Relaxed structures: P63/mmc Co(0001) on Pnma IrSi(101)

10 cells of Co(0001) on 2 of IrSi(101), with [5-4-10] along [010]; the film is strained by +4.9% and −2.0% in the plane and −1.6% along its normal. The learned potential PET-MAD placed the film on the substrate, for up to three pairs of terminations. DFT then relaxed up to 6 Å on each side of the interface, with the rest of the substrate held and the rest of the film rigid, and the same atoms of each slab alone.

The strained slab of P63/mmc Co(0001) alone (Co60), relaxed in r2SCAN+rVV10:
60
Lattice="-6.4952 0 0 -3.2476 -8.3399 0 0 0 23.04" pbc="T T F"
Co -4.832 -8.209 6.619
Co -9.054 -7.375 6.619
Co -6.78 -6.541 6.619
Co -4.507 -5.707 6.619
Co -2.234 -4.873 6.619
Co -6.456 -4.039 6.619
Co -4.182 -3.205 6.619
Co -1.909 -2.371 6.619
Co -6.131 -1.537 6.619
Co -3.858 -0.703 6.619
Co -7.657 -7.725 8.524
Co -5.383 -6.891 8.524
Co -3.11 -6.057 8.524
Co -7.332 -5.223 8.524
Co -5.058 -4.389 8.524
Co -2.785 -3.555 8.524
Co -7.007 -2.721 8.524
Co -4.734 -1.887 8.524
Co -2.46 -1.053 8.524
Co -0.187 -0.219 8.524
Co -4.812 -8.156 10.558
Co -9.034 -7.323 10.558
Co -6.761 -6.489 10.558
Co -4.488 -5.654 10.558
Co -2.214 -4.821 10.558
Co -6.436 -3.987 10.558
Co -4.163 -3.153 10.558
Co -1.889 -2.319 10.558
Co -6.111 -1.485 10.558
Co -3.838 -0.651 10.558
Co -7.643 -7.673 12.505
Co -5.37 -6.838 12.505
Co -3.097 -6.005 12.505
Co -7.319 -5.171 12.505
Co -5.045 -4.337 12.505
Co -2.772 -3.503 12.505
Co -6.994 -2.669 12.505
Co -4.72 -1.835 12.505
Co -2.447 -1.001 12.505
Co -0.174 -0.167 12.505
Co -4.829 -8.229 14.474
Co -9.05 -7.394 14.474
Co -6.777 -6.561 14.474
Co -4.504 -5.727 14.474
Co -2.231 -4.893 14.474
Co -6.452 -4.059 14.474
Co -4.179 -3.225 14.474
Co -1.906 -2.391 14.474
Co -6.128 -1.557 14.474
Co -3.854 -0.723 14.474
Co -7.643 -7.673 16.443
Co -5.37 -6.838 16.443
Co -3.097 -6.005 16.443
Co -7.319 -5.171 16.443
Co -5.045 -4.337 16.443
Co -2.772 -3.503 16.443
Co -6.994 -2.669 16.443
Co -4.72 -1.835 16.443
Co -2.447 -1.001 16.443
Co -0.174 -0.167 16.443
